Relaxed surfaces of ThYSi2 (C2/c)

Miller indices refer to the conventional cell with roughly a = 8.0 Å, b = 8.6 Å, c = 10.8 Å, beta = 90.1°. A slab's termination, or an adsorbate's site, needn't be the most stable one. Unless it was free, the lattice is the bulk crystal's, which may come from another functional.

A (001) slab with H added as an adsorbate (HSi8Th4Y4), relaxed in RPBE with the first 8 atoms held:
17
Lattice="5.9066 0 0 -0.4611 5.8886 0 0 0 24.0897" pbc="T T F"
Th -0.307 4.446 6.623
Y 2.881 1.524 6.721
Si -0.076 1.521 7.258
Si 2.65 4.447 7.258
Si 4.447 0.017 8.892
Si 1.267 2.958 8.927
Th 1.485 0.009 9.587
Y 4.229 2.97 9.587
Th 4.433 0.01 11.978
Y 1.24 2.95 12.007
Si 1.479 0.018 12.719
Si 4.205 2.959 12.693
Si 2.87 1.397 14.285
Si 5.465 4.444 14.286
Y 2.469 4.273 14.982
Th -0.04 1.568 15.074
H 1.278 2.987 16.358

A (001) slab with NH2 added as an adsorbate (H2NSi8Th4Y4), relaxed in RPBE with the first 8 atoms held:
19
Lattice="5.9066 0 0 -0.4611 5.8886 0 0 0 24.0897" pbc="T T F"
Th -0.307 4.446 6.623
Y 2.881 1.524 6.721
Si -0.076 1.521 7.258
Si 2.65 4.447 7.258
Si 4.447 0.017 8.892
Si 1.267 2.958 8.927
Th 1.485 0.009 9.587
Y 4.229 2.97 9.587
Th 4.435 0.011 11.977
Y 1.241 2.952 12.01
Si 1.483 0.019 12.719
Si 4.207 2.961 12.688
Si 2.892 1.408 14.283
Si 5.474 4.466 14.284
Y 2.485 4.289 15.026
Th -0.022 1.586 15.114
N 1.293 3.004 16.769
H 1.922 2.473 17.383
H 0.714 3.591 17.383
